Relaxed surfaces of CsCo2P2 (I4/mmm)

Miller indices refer to the conventional cell with roughly a = 3.8 Å, c = 14.2 Å. A slab's termination, or an adsorbate's site, needn't be the most stable one. Unless it was free, the lattice is the bulk crystal's, which may come from another functional.

A (001) slab (8 Co, 4 Cs and 8 P atoms, net moment 0.2 μB), relaxed in r2SCAN:
20
Lattice="5.1937 0 0 0 5.25 0 0 0 30.9088" pbc="T T F"
Cs 0 0 8.415
P 0 2.625 10.647
P 2.597 0 10.651
Co 1.299 1.314 11.818
Co 3.895 1.314 11.818
Co 1.299 3.936 11.818
Co 3.895 3.937 11.818
P 0 0 12.979
P 2.597 2.625 12.983
Cs 2.597 0 15.454
Cs 0 2.625 15.455
P 0 0 17.926
P 2.597 2.625 17.929
Co 1.298 1.311 19.09
Co 3.896 1.311 19.09
Co 1.298 3.939 19.09
Co 3.896 3.939 19.09
P 2.597 0 20.262
P 0 2.625 20.257
Cs 2.597 2.625 22.494

A (001) slab (8 Co, 4 Cs and 8 P atoms, net moment 0.4 μB), relaxed in r2SCAN with the first 8 atoms held:
20
Lattice="5.1937 0 0 0 5.25 0 0 0 28.4394" pbc="T T F"
Cs 0 0 12.985
Cs 2.597 2.625 12.985
P 2.597 0 15.454
P 0 2.625 15.454
Co 1.298 1.313 16.617
Co 3.895 1.313 16.617
Co 1.298 3.938 16.617
Co 3.895 3.938 16.617
P 0 0 8.2
P 2.597 2.625 8.2
Co 1.298 1.313 9.354
Co 3.895 1.313 9.354
Co 1.298 3.938 9.354
Co 3.895 3.938 9.354
P 2.597 0 10.534
P 0 2.625 10.534
P 0 0 17.785
P 2.597 2.625 17.785
Cs 2.597 0 19.95
Cs 0 2.625 19.95
